Relaxed point defects in KAs3Mg4 (P4/mmm)

Each is one defect in a periodic cell, named by the atoms that it adds and removes. Nearby atoms may have rearranged, and its site needn't be the most stable one. Unless it was free, the lattice is the bulk crystal's, which may come from another functional.

K in place of one As atom (As17K7Mg24, charge +2), relaxed in r2SCAN:
48
Lattice="-4.435 8.87 0 0 -4.435 -10.3686 -8.87 -8.87 0" pbc="T T T"
K -11.179 -2.552 -9.55
As -6.67 -6.779 -8.2
As -11.09 -6.448 -8.197
As -6.77 -2.241 -8.209
As -2.112 -2.156 -8.217
As -6.677 2.233 -8.214
Mg -4.443 -6.668 -6.85
Mg -6.653 -4.478 -6.87
Mg -2.223 -4.41 -6.878
Mg -4.437 -2.202 -6.919
Mg -6.669 0.002 -6.875
Mg -2.218 0.089 -6.887
Mg -4.456 2.263 -6.866
Mg -8.869 -6.63 -6.826
Mg -6.652 -8.901 -6.674
Mg -8.915 -11.057 -6.628
Mg -11.084 -4.412 -6.579
Mg -8.854 -2.224 -6.641
As -4.429 -4.426 -5.225
As -4.425 0.018 -5.237
As -8.872 -8.838 -5.117
As -8.853 -4.439 -5.093
As -8.864 0.006 -5.118
As -4.445 4.446 -5.112
Mg -4.42 -2.204 -3.578
Mg -6.617 -4.384 -3.501
Mg -6.615 0.006 -3.506
Mg -2.231 -0.001 -3.51
Mg -8.825 2.231 -3.483
Mg -4.422 2.207 -3.483
Mg -6.654 4.425 -3.492
Mg -8.883 -6.641 -3.417
Mg -11.096 -4.438 -3.371
Mg -8.852 -2.205 -3.396
Mg -11.074 0.007 -3.403
Mg -4.428 6.655 -3.419
As -6.618 -6.589 -2.189
As -2.245 -2.226 -2.166
As -11.087 -2.202 -2.055
As -6.576 -2.201 -2.136
As -6.624 2.21 -2.12
As -2.226 2.176 -2.082
K -4.184 -4.031 -0.087
K -0.434 -0.456 -0.065
K -8.307 -0.262 -0.05
K -4.384 0.064 -0.052
K -9.274 -4.131 -0.004
K -4.525 4.288 -0.02

K in place of one As atom (As17K7Mg24, charge +4), loosely relaxed in r2SCAN:
48
Lattice="-4.435 8.87 0 0 -4.435 -10.3686 -8.87 -8.87 0" pbc="T T T"
K -11.183 -2.35 -9.329
As -6.682 2.228 -8.377
As -6.636 -6.835 -8.31
As -11.119 -6.416 -8.307
As -6.76 -2.27 -8.283
As -2.154 -2.134 -8.293
Mg -4.372 -6.676 -6.951
Mg -8.867 -6.642 -7.002
Mg -6.584 -4.561 -6.972
Mg -2.286 -4.45 -7.021
Mg -6.62 0.037 -7.013
Mg -2.306 0.16 -6.998
Mg -4.525 2.27 -6.979
Mg -4.452 -2.21 -6.942
Mg -6.643 -8.498 -6.404
Mg -11.081 -4.827 -6.358
Mg -8.381 -2.257 -6.359
Mg -0.531 -2.154 -6.366
As -4.433 -4.47 -5.285
As -4.443 0.039 -5.316
As -4.438 4.473 -5.169
As -8.861 -8.821 -5.138
As -8.842 -4.474 -5.114
As -8.868 -0.021 -5.136
Mg -4.424 -2.213 -3.657
Mg -2.251 -0.002 -3.566
Mg -6.594 -4.423 -3.482
Mg -6.594 0.003 -3.542
Mg -8.84 2.229 -3.477
Mg -4.422 2.202 -3.537
Mg -6.667 4.417 -3.55
Mg -8.853 -6.653 -3.364
Mg -11.095 -4.435 -3.291
Mg -8.865 -2.228 -3.3
Mg -11.059 -0.007 -3.261
Mg -4.396 6.647 -3.349
As -6.552 -2.208 -2.182
As -2.258 -2.226 -2.247
As -6.616 2.209 -2.175
As -6.597 -6.602 -2.064
As -2.237 2.152 -2.118
As -11.086 -2.223 -1.977
K -4.187 -4.075 -0.214
K -4.377 0.026 -0.158
K -0.411 -0.38 -0.149
K -8.336 -0.183 -0.13
K -4.569 4.265 -0.079
K -9.245 -4.178 -0.045

K in place of one As atom (As17K7Mg24, charge -2), relaxed in r2SCAN:
48
Lattice="-4.435 8.87 0 0 -4.435 -10.3686 -8.87 -8.87 0" pbc="T T T"
K -8.811 -8.74 -10.337
K -8.832 -4.352 -10.272
K -8.795 0.07 -10.276
K -4.405 -4.72 -10.139
Mg -4.404 1.548 -8.571
As -10.939 -1.904 -8.358
As -10.887 -6.297 -8.321
As -2.038 -2.224 -8.165
As -6.633 -2.102 -8.212
As -6.58 -6.476 -8.126
As -6.673 2.61 -7.992
Mg -2.198 0.164 -7.108
Mg -4.363 -1.894 -6.994
Mg -10.89 -4.082 -6.932
Mg -8.784 -1.996 -6.857
Mg -6.465 0.199 -6.871
Mg -8.657 -11.05 -6.808
Mg -6.625 -8.706 -6.836
Mg -8.814 -6.466 -6.848
Mg -4.411 -6.504 -6.69
Mg -6.588 -4.251 -6.743
Mg -2.198 -4.149 -6.389
K -4.174 2.815 -5.833
As -8.935 -8.779 -5.24
As -8.8 -4.305 -5.15
As -8.897 0.043 -5.102
As -4.518 -4.394 -4.998
As -4.502 -0.158 -4.922
Mg -11.202 -4.276 -3.805
Mg -4.61 6.42 -3.7
Mg -8.903 -6.583 -3.605
Mg -11.244 -0.054 -3.468
Mg -2.213 -0.071 -3.469
Mg -6.699 -4.42 -3.427
Mg -6.793 -0.142 -3.398
Mg -8.992 2.192 -3.436
Mg -6.661 4.332 -3.378
Mg -8.975 -2.251 -3.343
Mg -4.478 -2.25 -3.276
Mg -4.635 1.787 -3.066
As -2.277 2.328 -2.334
As -6.782 -6.692 -2.111
As -11.274 -2.272 -2.133
As -2.206 -2.223 -1.957
As -6.768 -2.295 -1.941
As -6.876 2.069 -1.938
K -4.424 3.698 -0.338
K -8.878 -8.573 -0.014

K in place of one As atom (As17K7Mg24, charge -4), loosely relaxed in r2SCAN:
48
Lattice="-4.435 8.87 0 0 -4.435 -10.3686 -8.87 -8.87 0" pbc="T T T"
K -8.771 -8.758 -10.345
K -4.616 0.081 -10.262
K -4.365 -4.549 -10.141
As -11.015 -1.915 -8.493
As -11.023 -6.736 -8.354
As -6.906 2.15 -8.365
As -6.752 -6.512 -8.205
As -2.298 -2.288 -8.236
As -6.645 -2.123 -8.132
Mg -4.556 3.077 -7.977
Mg -10.992 -4.211 -7.342
Mg -8.845 -11.547 -6.905
Mg -6.817 -8.801 -6.898
Mg -8.916 -1.987 -6.926
Mg -2.216 -0.087 -6.932
Mg -4.542 -6.618 -6.839
Mg -8.938 -6.546 -6.825
Mg -6.789 -4.331 -6.759
Mg -4.434 -2.26 -6.761
Mg -6.502 0.143 -6.787
Mg -2.181 -4.502 -6.578
K -3.279 2.754 -5.287
As -8.948 -8.71 -5.2
As -4.543 -4.484 -5.163
As -9.173 -4.285 -5.21
As -8.917 0.083 -5.151
As -4.426 -0.155 -5.011
Mg -4.355 6.415 -3.838
Mg -6.77 -4.393 -3.66
Mg -8.93 -6.538 -3.589
Mg -6.277 4.271 -3.609
Mg -8.982 -2.163 -3.463
Mg -11.182 0.074 -3.526
Mg -8.895 2.272 -3.493
Mg -4.37 -2.353 -3.428
Mg -2.175 -0.116 -3.392
Mg -6.647 -0.03 -3.413
Mg -11.333 -4.335 -2.978
Mg -4.52 2.249 -2.668
As -6.72 -6.548 -2.22
As -6.699 -2.299 -2.145
As -2.108 -2.35 -2.142
As -11.086 -1.984 -1.979
As -2.066 2.093 -1.95
As -6.9 2.057 -1.865
K -8.645 -8.492 -0.316
K -4.422 -4.431 -0.075
K -8.781 -0.094 -0.026

K in place of one As atom (As17K7Mg24, charge +3, atomic moments summing to 0.3 μB), relaxed in r2SCAN:
48
Lattice="-4.435 8.87 0 0 -4.435 -10.3686 -8.87 -8.87 0" pbc="T T T"
K -11.23 -2.516 -9.472
As -6.661 -6.797 -8.251
As -6.764 -2.252 -8.251
As -2.125 -2.145 -8.262
As -6.68 2.229 -8.286
As -11.096 -6.429 -8.249
Mg -4.417 -6.668 -6.901
Mg -8.867 -6.631 -6.887
Mg -6.624 -4.507 -6.914
Mg -2.251 -4.429 -6.945
Mg -4.441 -2.205 -6.934
Mg -6.647 0.017 -6.938
Mg -2.254 0.12 -6.941
Mg -4.481 2.266 -6.924
Mg -6.647 -8.746 -6.58
Mg -8.676 -2.237 -6.551
Mg -9.119 -11.044 -6.526
Mg -11.08 -4.569 -6.498
As -4.429 -4.441 -5.261
As -4.428 0.024 -5.283
As -8.861 -8.834 -5.135
As -8.847 -4.446 -5.108
As -8.867 -0.01 -5.14
As -4.439 4.46 -5.144
Mg -4.42 -2.208 -3.619
Mg -6.601 -4.392 -3.502
Mg -6.601 0 -3.533
Mg -2.239 -0.009 -3.54
Mg -8.825 2.231 -3.501
Mg -4.415 2.199 -3.518
Mg -6.661 4.422 -3.526
Mg -8.87 -6.645 -3.399
Mg -8.852 -2.213 -3.365
Mg -11.064 -0.003 -3.356
Mg -4.415 6.648 -3.392
Mg -11.092 -4.439 -3.342
As -6.601 -6.592 -2.161
As -6.562 -2.201 -2.158
As -2.252 -2.231 -2.205
As -6.615 2.206 -2.162
As -2.228 2.16 -2.104
As -11.085 -2.21 -2.032
K -4.201 -4.048 -0.145
K -0.432 -0.452 -0.115
K -8.308 -0.225 -0.09
K -4.376 0.035 -0.108
K -4.561 4.267 -0.059
K -9.257 -4.126 -0.02

K in place of one As atom (As17K7Mg24, charge +1, atomic moments summing to 0.3 μB), loosely relaxed in r2SCAN:
48
Lattice="-4.435 8.87 0 0 -4.435 -10.3686 -8.87 -8.87 0" pbc="T T T"
K -9.273 -8.581 -10.352
K -4.527 -0.179 -10.359
K -11.163 -2.594 -9.602
As -6.673 -6.782 -8.179
As -11.09 -6.434 -8.169
As -6.677 -2.241 -8.234
As -2.198 -2.152 -8.238
As -6.678 2.235 -8.188
Mg -6.644 -4.469 -6.868
Mg -2.233 -4.392 -6.868
Mg -4.433 -2.2 -6.902
Mg -6.659 -0.013 -6.869
Mg -2.225 0.084 -6.882
Mg -8.915 -11.043 -6.753
Mg -4.454 -6.691 -6.825
Mg -8.868 -6.626 -6.794
Mg -8.851 -2.236 -6.784
Mg -4.448 2.287 -6.839
Mg -6.669 -9.006 -6.745
Mg -11.072 -4.305 -6.627
As -4.429 -4.435 -5.197
As -4.424 0.028 -5.209
As -8.884 -8.832 -5.104
As -8.842 -4.439 -5.081
As -8.863 -0.002 -5.124
As -4.448 4.451 -5.106
Mg -4.421 -2.204 -3.566
Mg -6.625 -4.401 -3.486
Mg -6.627 0.011 -3.5
Mg -2.224 0.015 -3.495
Mg -8.827 2.218 -3.467
Mg -4.427 2.218 -3.467
Mg -6.645 4.418 -3.478
Mg -4.431 6.663 -3.457
Mg -8.88 -6.639 -3.399
Mg -11.097 -4.44 -3.387
Mg -8.853 -2.206 -3.436
Mg -11.076 0.016 -3.425
As -6.612 -6.6 -2.157
As -2.24 -2.224 -2.161
As -11.087 -2.199 -2.076
As -6.586 -2.202 -2.136
As -6.627 2.206 -2.099
As -2.232 2.191 -2.064
K -4.211 -4.044 -0.065
K -4.846 8.41 -0.052
K -8.307 -0.242 -0.027
K -4.376 0.098 -0.01

K in place of one As atom (As17K7Mg24, charge -3, atomic moments summing to 0.2 μB), relaxed in r2SCAN:
48
Lattice="-4.435 8.87 0 0 -4.435 -10.3686 -8.87 -8.87 0" pbc="T T T"
K -8.771 -8.748 -10.34
K -4.618 0.075 -10.266
K -4.384 -4.545 -10.128
As -11.008 -1.921 -8.467
As -11.023 -6.728 -8.357
As -6.894 2.153 -8.361
As -6.747 -6.517 -8.198
As -2.3 -2.283 -8.214
As -6.634 -2.134 -8.125
Mg -4.551 3.047 -7.961
Mg -10.993 -4.218 -7.321
Mg -8.841 -11.495 -6.939
Mg -6.79 -8.795 -6.893
Mg -8.899 -2.003 -6.918
Mg -2.236 -0.08 -6.924
Mg -8.933 -6.572 -6.826
Mg -4.532 -6.609 -6.832
Mg -6.5 0.139 -6.784
Mg -6.775 -4.342 -6.748
Mg -4.434 -2.274 -6.74
Mg -2.182 -4.511 -6.591
K -3.302 2.74 -5.297
As -8.944 -8.772 -5.208
As -9.161 -4.308 -5.206
As -8.908 0.075 -5.163
As -4.534 -4.487 -5.147
As -4.427 -0.156 -5.014
Mg -6.774 -4.396 -3.653
Mg -4.366 6.439 -3.722
Mg -8.931 -6.57 -3.6
Mg -6.352 4.286 -3.613
Mg -8.96 -2.154 -3.479
Mg -11.17 0.073 -3.541
Mg -8.907 2.267 -3.493
Mg -4.388 -2.348 -3.431
Mg -2.197 -0.108 -3.401
Mg -6.642 -0.024 -3.421
Mg -11.25 -4.304 -3.056
Mg -4.538 2.257 -2.707
As -6.736 -6.561 -2.224
As -6.704 -2.293 -2.143
As -2.132 -2.334 -2.135
As -11.063 -1.971 -1.991
As -2.093 2.128 -1.981
As -6.895 2.075 -1.874
K -8.659 -8.495 -0.324
K -4.423 -4.424 -0.079
K -8.768 -0.089 -0.02

Mg in place of one As atom (As17K6Mg25, charge +3), relaxed in r2SCAN:
48
Lattice="-4.435 8.87 0 0 -4.435 -10.3686 -8.87 -8.87 0" pbc="T T T"
Mg -10.988 -2.274 -9.447
As -6.644 -6.743 -8.265
As -11.089 -6.539 -8.293
As -6.692 2.239 -8.255
As -6.752 -2.24 -8.239
As -2.188 -2.172 -8.239
Mg -8.869 -6.654 -6.904
Mg -4.428 -6.652 -6.856
Mg -6.644 -4.484 -6.877
Mg -2.249 -4.431 -6.901
Mg -4.464 -2.209 -6.901
Mg -6.657 0.02 -6.918
Mg -2.255 0.072 -6.913
Mg -4.464 2.246 -6.943
Mg -9.038 -11.059 -6.685
Mg -6.638 -8.757 -6.694
Mg -11.075 -4.517 -6.737
Mg -8.751 -2.231 -6.666
As -4.44 0.008 -5.266
As -8.815 -8.85 -5.158
As -4.477 -4.47 -5.177
As -4.401 4.467 -5.222
As -8.862 -4.46 -5.143
As -8.926 -0.009 -5.127
Mg -4.429 -2.214 -3.563
Mg -4.423 2.195 -3.561
Mg -6.621 -0.001 -3.535
Mg -2.238 -0.026 -3.546
Mg -6.652 4.425 -3.535
Mg -4.411 6.633 -3.45
Mg -8.896 -6.657 -3.378
Mg -11.101 -4.455 -3.443
Mg -6.632 -4.393 -3.406
Mg -8.869 -2.222 -3.399
Mg -8.852 2.229 -3.378
Mg -11.083 -0.03 -3.31
As -2.22 -2.233 -2.203
As -6.599 2.211 -2.158
As -11.094 -2.263 -2.059
As -6.596 -2.187 -2.136
As -2.251 2.163 -2.137
As -6.671 -6.619 -1.869
K -9.245 -4.207 -0.058
K -4.117 -4.009 -0.099
K -0.384 -0.365 -0.086
K -8.394 -0.289 -0.059
K -4.399 0.065 -0.075
K -4.481 4.33 -0.063

Mg in place of one As atom (As17K6Mg25, charge -3), relaxed in r2SCAN:
48
Lattice="-4.435 8.87 0 0 -4.435 -10.3686 -8.87 -8.87 0" pbc="T T T"
K -4.402 -4.425 -10.357
K -4.438 4.414 -10.353
K -8.886 -4.457 -10.342
As -11.06 -6.686 -8.322
As -2.318 -2.157 -8.326
As -11.063 -2.124 -8.335
As -6.729 2.129 -8.314
As -6.685 -6.601 -8.206
As -6.664 -2.243 -8.184
Mg -8.908 -11.127 -6.889
Mg -6.698 -8.852 -6.899
Mg -4.437 -6.655 -6.877
Mg -8.922 -6.614 -6.854
Mg -11.171 -4.414 -6.896
Mg -2.173 -4.45 -6.905
Mg -8.912 -2.215 -6.883
Mg -6.643 -0.013 -6.868
Mg -2.239 0.007 -6.916
Mg -4.446 2.252 -6.886
Mg -6.665 -4.431 -6.767
Mg -4.426 -2.25 -6.835
As -8.89 -8.802 -5.202
As -4.415 -4.491 -5.181
As -8.899 -4.401 -5.187
As -4.429 -0.084 -5.168
As -8.876 -0.011 -5.185
Mg -4.451 4.419 -5.184
Mg -6.65 -4.461 -3.601
Mg -8.893 -6.638 -3.533
Mg -11.151 -4.441 -3.48
Mg -4.395 -2.275 -3.517
Mg -8.882 -2.238 -3.49
Mg -11.112 -0.01 -3.502
Mg -6.622 -0.039 -3.471
Mg -2.212 -0.022 -3.454
Mg -8.841 2.192 -3.487
Mg -4.416 2.237 -3.467
Mg -6.585 4.393 -3.455
Mg -4.443 6.6 -3.499
As -6.653 -6.649 -2.185
As -6.632 -2.29 -2.163
As -11.03 -2.155 -2.063
As -2.258 -2.198 -2.048
As -6.696 2.1 -2.026
As -2.131 2.142 -2.043
K -8.918 -4.464 -0.01
K -4.439 -4.432 -0.022
K -4.431 4.456 -0.022

One interstitial K atom (As36K13Mg48, charge +1), relaxed in r2SCAN:
97
Lattice="-4.435 -13.3049 0 -8.87 4.435 10.3686 -8.87 -4.435 -10.3686" pbc="T T T"
As -11.091 -11.078 -8.233
As -11.104 -6.651 -8.198
As -11.09 -15.508 -8.136
Mg -13.31 -11.078 -6.882
Mg -8.875 -11.078 -6.881
Mg -11.096 -8.873 -6.861
Mg -13.327 -15.525 -6.841
Mg -11.091 -13.274 -6.847
Mg -8.893 -6.647 -6.832
Mg -11.108 -4.436 -6.818
Mg -6.658 -4.436 -6.764
As -13.305 -13.3 -5.195
As -8.87 -13.299 -5.194
As -13.305 -8.867 -5.183
As -8.877 -8.87 -5.172
As -13.304 -4.435 -5.172
As -8.876 -4.433 -5.147
Mg -15.501 -13.3 -3.552
Mg -11.084 -13.3 -3.507
Mg -17.715 -11.087 -3.536
Mg -13.294 -11.085 -3.519
Mg -8.88 -11.086 -3.513
Mg -15.513 -8.862 -3.506
Mg -11.087 -8.865 -3.491
Mg -6.655 -8.862 -3.494
Mg -13.3 -6.657 -3.486
Mg -8.869 -6.658 -3.472
Mg -15.519 -4.458 -3.517
Mg -11.083 -4.446 -3.474
Mg -13.286 -2.209 -3.526
Mg -8.855 -2.213 -3.5
Mg -4.443 -2.213 -3.5
Mg -6.65 -4.441 -3.446
As -15.504 -11.085 -2.17
As -6.664 -11.089 -2.168
As -15.522 -2.224 -2.227
As -11.072 -2.209 -2.166
As -11.089 -11.089 -2.144
As -15.52 -6.656 -2.135
As -11.09 -6.659 -2.12
As -6.653 -6.663 -2.112
As -6.649 -2.198 -2.129
K -19.921 -13.298 -0.001
K -12.987 -13.288 -0.001
K -9.15 -13.29 0.002
K -13.307 -8.855 -0.011
K -8.871 -8.854 -0.009
K -17.746 -8.845 -0.007
K -4.43 -8.844 -0.004
K -17.736 -4.46 0.008
K -13.308 -4.462 0.003
K -8.868 -4.438 0.009
K -4.432 -4.438 0.012
K -12.254 -0.003 -0.002
K -1 -0.009 0.005
As -11.088 -11.101 2.13
As -15.528 -6.638 2.129
As -11.085 -6.637 2.114
As -6.648 -6.641 2.118
As -6.648 -2.21 2.145
As -15.509 -11.091 2.165
As -6.668 -11.093 2.162
As -15.532 -2.232 2.229
As -11.075 -2.214 2.172
Mg -11.089 -8.859 3.448
Mg -17.724 -11.091 3.527
Mg -13.294 -11.087 3.502
Mg -8.883 -11.087 3.502
Mg -15.524 -8.855 3.475
Mg -6.656 -8.855 3.471
Mg -13.303 -6.642 3.473
Mg -8.868 -6.643 3.472
Mg -15.529 -4.452 3.534
Mg -11.084 -4.439 3.497
Mg -6.652 -4.435 3.49
Mg -13.294 -2.212 3.529
Mg -8.857 -2.214 3.513
Mg -4.445 -2.215 3.519
Mg -6.653 0.001 3.508
Mg -11.073 0.001 3.554
As -13.308 -8.865 5.148
As -8.863 -8.866 5.147
As -13.306 -4.432 5.183
As -8.861 -4.43 5.173
As -13.301 0 5.22
As -8.868 -0.001 5.195
Mg -15.536 -8.867 6.817
Mg -11.084 -8.864 6.763
Mg -13.319 -6.653 6.837
Mg -11.081 -4.409 6.83
Mg -8.885 2.225 6.842
Mg -13.308 -2.223 6.894
Mg -8.866 -2.222 6.881
Mg -11.086 -0.01 6.894
As -11.08 -6.63 8.133
As -11.083 -2.226 8.238
As -11.097 2.226 8.205

One Mg vacancy (As36K12Mg47, charge -2), relaxed in r2SCAN:
95
Lattice="-4.435 -13.3049 0 -8.87 4.435 10.3686 -8.87 -4.435 -10.3686" pbc="T T T"
K -13.312 -17.638 -10.32
As -11.128 -11.121 -8.239
As -11.055 -6.618 -8.238
Mg -11.272 -13.479 -6.954
Mg -10.909 -4.257 -6.955
Mg -6.839 -4.266 -6.955
Mg -8.928 -11.151 -6.886
Mg -11.093 -8.869 -6.929
Mg -13.303 -11.084 -6.827
Mg -8.881 -6.656 -6.827
As -8.885 -13.335 -5.225
As -13.307 -13.211 -5.158
As -8.882 -8.913 -5.202
As -13.298 -8.827 -5.202
As -8.872 -4.535 -5.158
As -13.295 -4.412 -5.225
Mg -8.87 -2.223 -3.74
Mg -17.735 -11.096 -3.554
Mg -13.278 -2.215 -3.553
Mg -4.46 -2.229 -3.551
Mg -15.495 -13.288 -3.547
Mg -11.114 -13.299 -3.545
Mg -13.302 -11.079 -3.516
Mg -8.874 -11.116 -3.538
Mg -15.518 -8.856 -3.529
Mg -11.086 -8.873 -3.512
Mg -6.651 -8.888 -3.533
Mg -8.87 -6.67 -3.51
Mg -13.298 -6.631 -3.536
Mg -11.059 -4.451 -3.547
Mg -6.677 -4.464 -3.548
Mg -15.501 -4.422 -3.548
As -15.54 -11.065 -2.162
As -6.645 -11.112 -2.199
As -6.635 -6.682 -2.156
As -15.523 -6.632 -2.178
As -15.512 -2.215 -2.178
As -11.047 -2.217 -2.217
As -6.693 -2.23 -2.22
As -11.074 -11.088 -2.149
As -11.102 -6.658 -2.143
K -13.302 -13.318 -0.052
K -8.856 -4.424 -0.063
K -8.83 -13.258 0
K -17.788 -13.246 0
K -17.791 -8.929 0.003
K -13.301 -8.881 -0.025
K -8.828 -8.934 0.004
K -4.433 -4.453 -0.016
K -17.751 -4.409 -0.017
K -13.308 -4.411 -0.043
K -4.444 -8.965 0.05
As -19.858 -11.092 1.94
As -6.763 -11.084 1.94
As -15.482 -11.093 2.102
As -11.134 -11.085 2.103
As -15.549 -6.668 2.12
As -11.074 -6.66 2.122
As -6.613 -6.678 2.133
As -15.571 -2.192 2.13
As -11.107 -2.211 2.116
As -6.632 -2.203 2.117
Mg -17.766 -11.092 3.367
Mg -8.854 -11.084 3.368
Mg -6.477 -9.039 3.415
Mg -13.309 -11.089 3.476
Mg -15.538 -8.89 3.474
Mg -11.084 -8.883 3.475
Mg -13.314 -6.659 3.457
Mg -8.821 -6.702 3.469
Mg -15.559 -4.432 3.454
Mg -11.092 -4.434 3.467
Mg -6.625 -4.436 3.454
Mg -13.362 -2.165 3.465
Mg -8.867 -2.209 3.454
Mg -4.385 -2.151 3.481
Mg -11.101 0.012 3.474
Mg -6.648 0.019 3.474
As -8.858 -8.88 5.14
As -13.315 -4.434 5.132
As -8.861 -4.429 5.136
As -13.317 0.003 5.141
As -13.308 -8.876 5.15
As -8.871 -0.005 5.154
Mg -15.538 -8.892 6.819
Mg -11.066 -8.88 6.817
Mg -13.306 -6.668 6.814
Mg -11.087 -4.436 6.819
Mg -13.31 -2.218 6.824
Mg -8.868 -2.21 6.831
Mg -11.106 -0.001 6.82
Mg -8.869 2.213 6.85
As -11.09 -6.655 8.157
As -11.087 -2.221 8.179
As -11.096 2.205 8.19
